Relaxed structures from a DFT study of self-trapped holes (a peroxide at charge +2) in amorphous In-Ga-Zn oxide (In:Ga:Zn = 2:3:1)

They can include metastable forms and reference structures, such as a clean host or a free molecule. Learned potentials proposed many of the starting structures, and made any amorphous part.

A periodic cell (Ga36In24O102Zn12, charge +1, net moment 1 μB), relaxed in r2SCAN:
174
Lattice="12.9499 0 0 0 12.9499 0 0 0 12.9499" pbc="T T T"
O 7.693 2.299 0.022
O 7.942 6.36 0.082
O 0.227 6.918 0.106
Ga 0.324 0.197 0.153
O 4.736 0.732 0.248
In 11.518 3.184 0.303
Zn 9.974 10.416 0.401
O 6.344 8.767 0.521
O 0.21 2 0.753
Zn 9.572 5.624 0.796
O 6.763 11.41 0.804
O 1.783 12.18 0.917
In 6.535 5.271 1.23
O 2.669 2.523 1.512
In 12.217 8.365 1.522
O 9.503 12.069 1.471
O 10.101 2.069 1.631
O 3.181 5.625 1.583
O 5.538 3.48 1.708
In 1.064 5.596 1.72
O 12.236 12.597 1.714
In 3.267 0.512 1.768
Ga 8.326 2.513 1.767
O 1.979 8.65 1.769
Ga 7.753 12.517 1.823
O 10.43 6.913 1.876
O 12.287 4.329 2.019
In 3.896 7.694 2.049
Ga 6.621 9.84 2.021
O 8.283 4.329 2.211
O 10.179 9.61 2.181
Ga 10.94 0.708 2.515
O 7.332 1.156 2.556
O 5.642 6.533 2.572
In 0.725 2.509 2.731
In 3.767 3.971 2.747
O 4.969 9.508 2.744
O 4.632 12.436 2.93
O 0.152 7.001 2.992
Ga 9.559 8.118 3.046
O 7.751 8.492 2.969
In 0.698 11.73 3.042
O 12.817 9.725 3.153
Ga 9.575 11.078 3.216
Zn 11.515 5.826 3.273
O 7.607 11.215 3.274
O 1.775 0.672 3.4
Ga 1.517 8.702 3.644
Zn 5.773 0.872 3.71
O 12.043 1.746 3.704
O 1.662 4.138 3.678
Ga 4.082 10.823 3.676
Ga 6.733 7.215 3.841
O 10.221 12.687 3.943
O 3.09 7.745 4.037
O 2.28 10.643 3.992
O 4.351 2.149 4.096
Ga 8.476 4.342 4.094
O 9.179 2.546 4.444
O 8.103 6.158 4.5
O 10.696 7.597 4.465
O 4.361 4.822 4.622
O 10.284 4.934 4.551
O 9.902 10.09 4.723
Zn 2.717 1.388 4.951
In 11.151 3.033 5.033
O 6.963 3.527 4.98
In 11.865 9.408 5.083
Zn 6.875 11.526 5.111
O 12.641 11.746 5.236
Ga 5.168 3.341 5.275
O 5.829 7.697 5.333
O 4.975 11.015 5.282
O 6.756 0.585 5.528
Ga 1.386 4.402 5.519
In 3.942 6.632 5.516
O 0.798 8.682 5.495
Ga 9.623 6.591 5.612
Ga 11.039 12.75 5.614
Ga 7.924 2.07 5.711
O 12.521 4.355 6.009
O 2.303 2.965 6.178
O 1.955 6.013 6.193
O 11.152 1.459 6.418
O 8.795 8.101 6.506
Ga 9.432 10.027 6.502
O 7.567 10.327 6.505
In 1.36 11.737 6.509
O 2.631 0.413 6.608
Ga 6.92 8.387 6.642
Ga 1.047 7.503 6.845
Ga 4.315 10.597 6.917
O 9.999 11.893 6.908
O 5.191 2.699 7.009
O 11.177 9.582 7.15
Zn 5.792 0.719 7.331
O 9.97 5.873 7.309
O 8.411 2.504 7.422
O 2.604 10.343 7.384
Ga 11.819 5.184 7.55
O 4.428 6.002 7.489
O 12.361 7.014 7.623
O 5.416 9.223 7.575
Ga 2.479 1.986 7.755
Ga 5.024 4.315 8.018
O 5.167 11.913 7.969
O 7.037 7.278 8.181
Zn 6.68 10.688 8.236
In 10.222 1.914 8.263
O 2.138 7.787 8.303
In 11.423 11.302 8.412
O 0.448 11.852 8.389
O 0.661 4.874 8.545
Ga 8.827 6.913 8.469
O 11.183 3.788 8.691
O 7.113 0.742 8.829
O 0.916 1.925 8.782
O 3.404 3.713 8.811
O 6.609 4.304 8.899
In 2.601 5.799 8.915
In 5.107 7.682 9.009
O 3.476 1.111 9.201
Ga 7.322 2.591 9.158
Ga 11.724 7.88 9.177
O 11.091 0.363 9.281
O 9.862 8.329 9.265
In 2.05 9.637 9.442
Zn 0.017 3.325 9.62
O 12.715 9.373 9.631
O 7.997 10.824 9.55
Zn 4.266 12.288 9.699
In 1.155 0.195 9.932
O 8.668 5.878 10.031
O 4.033 9.139 10.034
O 8.943 2.771 10.118
O 4.507 5.97 10.118
Ga 4.067 2.55 10.165
Ga 7.46 12.518 10.208
Ga 9.253 9.725 10.336
O 2.557 11.617 10.315
O 11.775 6.421 10.353
In 10.312 4.707 10.492
O 10.701 10.901 10.472
O 5.855 2.406 10.592
In 6.66 5.599 10.638
O 1.868 6.164 10.827
O 6.494 7.792 10.939
O 5.811 12.114 10.909
Ga 10.765 12.837 11.027
O 8.819 0.069 11.316
O 12.302 4.03 11.291
Ga 12.502 10.195 11.366
Ga 0.228 5.728 11.553
O 1.366 9.66 11.647
O 12.586 12.179 11.575
O 1.501 1.147 11.776
Ga 9.033 1.927 11.783
O 3.512 3.215 11.795
In 4.87 8.959 11.914
O 10.834 1.511 11.975
In 3.478 5.481 12.136
O 8.905 9.313 12.079
O 5.644 4.875 12.319
Zn 2.421 11.176 12.292
Ga 7.639 8.037 12.413
O 9.875 4.228 12.513
In 5.554 2.633 12.712
Ga 1.88 2.725 12.708
Ga 5.391 12.05 12.7
O 1.426 4.523 12.809
O 3.658 7.532 12.8
Zn 1.775 8.182 12.806
O 4.183 10.699 12.816
O 11.704 9.645 12.896

A periodic cell (Ga36In24O102Zn12, charge +1, net moment 1 μB), relaxed in HSE06:
174
Lattice="12.9499 0 0 0 12.9499 0 0 0 12.9499" pbc="T T T"
O 7.696 2.312 0.01
O 7.916 6.353 0.08
O 0.236 6.914 0.094
Ga 0.329 0.19 0.166
O 4.74 0.725 0.264
In 11.523 3.175 0.292
Zn 9.984 10.381 0.403
O 6.36 8.785 0.498
O 0.208 1.993 0.75
Zn 9.546 5.62 0.783
O 6.75 11.415 0.825
O 1.793 12.183 0.909
In 6.516 5.263 1.23
O 2.664 2.507 1.515
In 12.237 8.362 1.536
O 9.501 12.042 1.47
O 10.103 2.058 1.623
O 3.155 5.621 1.617
O 5.506 3.489 1.694
In 1.049 5.597 1.7
O 12.254 12.604 1.737
In 3.258 0.503 1.769
Ga 8.332 2.503 1.751
O 1.965 8.616 1.783
Ga 7.763 12.501 1.837
O 10.416 6.905 1.86
O 12.298 4.316 1.993
Ga 6.616 9.833 2.013
In 3.875 7.675 2.071
O 8.264 4.313 2.204
O 10.193 9.598 2.187
Ga 10.955 0.72 2.525
O 7.335 1.151 2.537
O 5.647 6.549 2.553
In 0.722 2.504 2.718
In 3.744 3.961 2.75
O 4.962 9.508 2.726
O 4.613 12.448 2.946
O 0.121 6.978 2.967
Ga 9.555 8.105 3.025
O 7.75 8.492 2.96
In 0.689 11.74 3.082
Zn 11.496 5.809 3.244
O 12.824 9.728 3.173
Ga 9.59 11.075 3.21
O 7.62 11.21 3.282
O 1.768 0.673 3.399
Zn 5.772 0.89 3.698
O 12.042 1.773 3.699
O 1.656 4.095 3.7
Ga 1.542 8.745 3.66
Ga 4.091 10.822 3.67
Ga 6.731 7.217 3.832
O 10.241 12.686 3.936
O 2.288 10.631 3.953
O 4.348 2.162 4.105
Ga 8.48 4.336 4.082
O 3.096 7.76 4.058
O 9.179 2.55 4.458
O 10.283 4.928 4.545
O 8.101 6.152 4.474
O 10.673 7.599 4.455
O 4.358 4.829 4.61
O 9.939 10.114 4.722
Zn 2.708 1.396 4.955
In 11.146 3.032 5.035
O 6.968 3.531 4.968
In 11.863 9.375 5.087
Zn 6.868 11.535 5.114
Ga 5.176 3.357 5.263
O 5.835 7.683 5.331
O 4.968 10.998 5.282
O 12.662 11.772 5.255
O 6.749 0.6 5.529
Ga 1.379 4.384 5.529
In 3.939 6.625 5.516
O 0.787 8.656 5.497
Ga 9.596 6.601 5.596
Ga 11.04 12.749 5.613
Ga 7.917 2.08 5.715
O 12.513 4.341 6.029
O 2.285 2.954 6.212
O 1.951 5.998 6.188
O 11.142 1.464 6.415
O 8.785 8.116 6.47
Ga 9.436 10.029 6.483
O 7.574 10.331 6.501
O 2.606 0.404 6.606
Ga 6.92 8.396 6.63
In 1.333 11.751 6.57
Ga 1.029 7.473 6.847
Ga 4.312 10.601 6.923
O 9.994 11.901 6.9
O 5.208 2.741 6.998
O 11.171 9.598 7.147
Zn 5.785 0.743 7.343
O 9.935 5.875 7.292
O 8.412 2.501 7.426
O 2.6 10.359 7.399
Ga 11.768 5.194 7.525
O 4.437 6.025 7.486
O 12.34 6.995 7.622
O 5.421 9.229 7.575
Ga 2.471 1.952 7.765
Ga 5.033 4.339 8.012
O 5.171 11.916 7.962
O 7.054 7.303 8.175
Zn 6.691 10.703 8.221
In 10.22 1.929 8.256
O 2.103 7.781 8.309
In 11.388 11.312 8.404
O 0.406 11.843 8.421
O 0.709 4.867 8.547
Ga 8.823 6.903 8.484
O 11.191 3.804 8.691
O 7.104 0.762 8.841
O 0.942 1.89 8.825
O 3.429 3.761 8.83
O 6.606 4.316 8.911
In 2.653 5.835 8.941
In 5.149 7.701 9.02
O 3.556 1.153 9.156
Ga 7.328 2.608 9.166
Ga 11.725 7.869 9.184
O 11.067 0.375 9.275
O 9.861 8.32 9.265
In 2.059 9.624 9.448
Zn 0.009 3.297 9.624
O 7.986 10.828 9.563
O 12.724 9.343 9.657
Zn 4.268 12.315 9.693
In 1.113 0.167 9.965
O 8.665 5.863 10.037
O 4.027 9.111 10.045
O 8.953 2.778 10.112
O 4.528 6.005 10.122
Ga 4.092 2.585 10.155
Ga 7.458 12.529 10.208
O 11.783 6.406 10.346
Ga 9.254 9.727 10.326
O 2.554 11.63 10.291
In 10.327 4.72 10.499
O 10.7 10.904 10.457
O 5.871 2.438 10.609
In 6.654 5.594 10.652
O 1.882 6.141 10.832
O 6.498 7.788 10.937
O 5.812 12.149 10.915
Ga 10.757 12.843 11.017
O 8.82 0.079 11.306
O 12.316 4.031 11.293
Ga 12.511 10.183 11.369
Ga 0.236 5.725 11.549
O 1.38 9.667 11.645
O 12.576 12.176 11.584
O 1.495 1.14 11.781
Ga 9.033 1.935 11.772
O 3.518 3.203 11.795
In 4.864 8.931 11.923
O 10.828 1.513 11.968
In 3.474 5.471 12.145
O 8.921 9.291 12.063
O 5.627 4.881 12.322
Zn 2.436 11.185 12.28
Ga 7.643 8.031 12.404
O 9.899 4.23 12.506
In 5.55 2.623 12.717
Ga 1.889 2.716 12.708
Ga 5.396 12.049 12.7
O 1.449 4.514 12.81
O 3.662 7.514 12.822
Zn 1.781 8.181 12.807
O 4.198 10.693 12.779
O 11.727 9.63 12.904

A periodic cell (Ga36In24O102Zn12, charge +1, net moment 1 μB), relaxed in HSE06:
174
Lattice="12.9499 0 0 0 12.9499 0 0 0 12.9499" pbc="T T T"
O 7.695 2.315 0.009
O 7.92 6.338 0.081
O 0.223 6.927 0.106
Ga 0.318 0.203 0.16
O 4.736 0.719 0.257
In 11.529 3.19 0.275
Zn 9.977 10.366 0.411
O 6.383 8.779 0.493
O 0.214 2.004 0.746
Zn 9.548 5.604 0.777
O 6.758 11.412 0.833
O 1.8 12.219 0.861
In 6.507 5.267 1.223
O 2.661 2.51 1.517
In 12.245 8.373 1.545
O 9.511 12.031 1.482
O 10.101 2.062 1.615
O 3.156 5.641 1.639
O 5.501 3.492 1.692
In 1.05 5.605 1.706
O 12.259 12.621 1.739
In 3.253 0.51 1.765
Ga 8.331 2.505 1.752
O 1.961 8.632 1.779
Ga 7.775 12.492 1.847
O 10.403 6.888 1.863
O 12.294 4.316 1.979
Ga 6.631 9.817 2.011
In 3.878 7.682 2.071
O 8.241 4.307 2.22
O 10.195 9.582 2.199
Ga 10.953 0.732 2.528
O 7.341 1.145 2.536
O 5.652 6.551 2.557
In 0.709 2.525 2.721
O 4.972 9.518 2.718
In 3.742 3.97 2.752
O 4.614 12.456 2.94
O 0.103 6.98 2.966
Ga 9.552 8.083 3.029
O 7.751 8.48 2.976
In 0.653 11.769 3.132
Zn 11.491 5.799 3.244
O 12.818 9.748 3.189
Ga 9.609 11.066 3.223
O 7.636 11.199 3.29
O 1.756 0.682 3.388
Zn 5.775 0.893 3.689
O 12.031 1.788 3.704
O 1.653 4.12 3.676
Ga 1.563 8.797 3.66
Ga 4.102 10.828 3.664
Ga 6.733 7.204 3.848
O 2.296 10.667 3.938
O 10.263 12.682 3.942
O 4.357 2.162 4.097
Ga 8.447 4.334 4.1
O 3.119 7.813 4.057
O 9.164 2.548 4.455
O 10.252 4.926 4.527
O 8.082 6.139 4.525
O 10.661 7.586 4.469
O 4.371 4.823 4.611
O 9.95 10.115 4.744
Zn 2.706 1.402 4.918
In 11.134 3.055 5.042
O 6.944 3.512 5.032
In 11.853 9.323 5.097
Zn 6.878 11.494 5.112
Ga 5.146 3.343 5.296
O 5.828 7.683 5.338
O 4.969 10.996 5.286
O 12.71 11.853 5.268
O 6.76 0.575 5.52
Ga 1.354 4.417 5.518
In 3.932 6.624 5.493
O 0.813 8.718 5.49
Ga 9.625 6.56 5.633
Ga 11.058 12.775 5.623
Ga 7.925 2.057 5.714
O 12.492 4.391 5.951
O 2.263 2.961 6.14
O 1.939 6.052 6.1
O 11.149 1.491 6.431
O 8.792 8.097 6.504
Ga 9.441 10.034 6.505
O 7.575 10.318 6.525
O 2.727 0.445 6.605
Ga 6.924 8.364 6.646
In 1.385 11.822 6.573
Ga 1.053 7.514 6.822
Ga 4.309 10.577 6.922
O 10.01 11.917 6.903
O 5.045 2.678 7.034
O 11.181 9.618 7.161
Zn 5.835 0.667 7.302
O 9.998 5.876 7.331
O 8.392 2.465 7.431
O 2.594 10.392 7.416
O 4.375 5.984 7.471
Ga 11.978 5.199 7.589
O 12.352 7.078 7.569
O 5.406 9.203 7.578
Ga 2.729 2.057 7.677
O 5.16 11.892 7.984
Ga 4.987 4.345 8.074
O 7.028 7.261 8.182
In 10.214 1.955 8.274
O 2.154 7.786 8.277
Zn 6.672 10.646 8.254
O 0.714 4.826 8.445
In 11.413 11.336 8.405
O 0.409 11.974 8.389
Ga 8.831 6.899 8.46
O 11.215 3.789 8.711
O 7.078 0.734 8.842
O 1.058 1.933 8.823
O 3.394 3.652 8.829
O 6.589 4.273 8.9
In 2.481 5.776 8.911
In 5.068 7.623 8.974
Ga 11.716 7.909 9.132
Ga 7.312 2.574 9.163
O 9.849 8.339 9.248
O 11.087 0.398 9.276
O 3.352 1.099 9.284
In 2.07 9.569 9.467
Zn 0.064 3.448 9.603
O 12.73 9.391 9.629
O 7.977 10.82 9.577
Zn 4.273 12.253 9.712
In 1.176 0.104 10
O 8.659 5.862 10.023
O 4.039 9.068 10.043
O 8.931 2.767 10.103
O 4.496 5.893 10.061
Ga 4.056 2.532 10.21
Ga 7.458 12.518 10.218
Ga 9.262 9.729 10.326
O 2.576 11.555 10.319
O 11.755 6.481 10.353
In 10.343 4.759 10.48
O 10.702 10.918 10.454
O 5.835 2.38 10.604
In 6.656 5.584 10.632
O 1.884 6.221 10.852
O 6.483 7.748 10.941
O 5.812 12.133 10.928
Ga 10.762 12.853 11.012
O 8.824 0.089 11.3
O 12.33 4.088 11.305
Ga 12.508 10.177 11.37
Ga 0.218 5.799 11.523
O 1.369 9.632 11.65
O 12.592 12.171 11.579
O 1.43 1.213 11.72
Ga 9.04 1.951 11.772
O 3.515 3.198 11.822
In 4.886 8.914 11.916
O 10.835 1.516 11.969
In 3.471 5.474 12.121
O 8.925 9.279 12.059
O 5.631 4.87 12.306
Zn 2.433 11.118 12.326
Ga 7.651 8.01 12.39
O 9.89 4.22 12.481
In 5.554 2.62 12.725
Ga 1.873 2.743 12.722
Ga 5.396 12.037 12.717
O 1.475 4.543 12.809
O 3.681 7.506 12.824
Zn 1.792 8.148 12.806
O 4.213 10.667 12.785
O 11.725 9.639 12.909
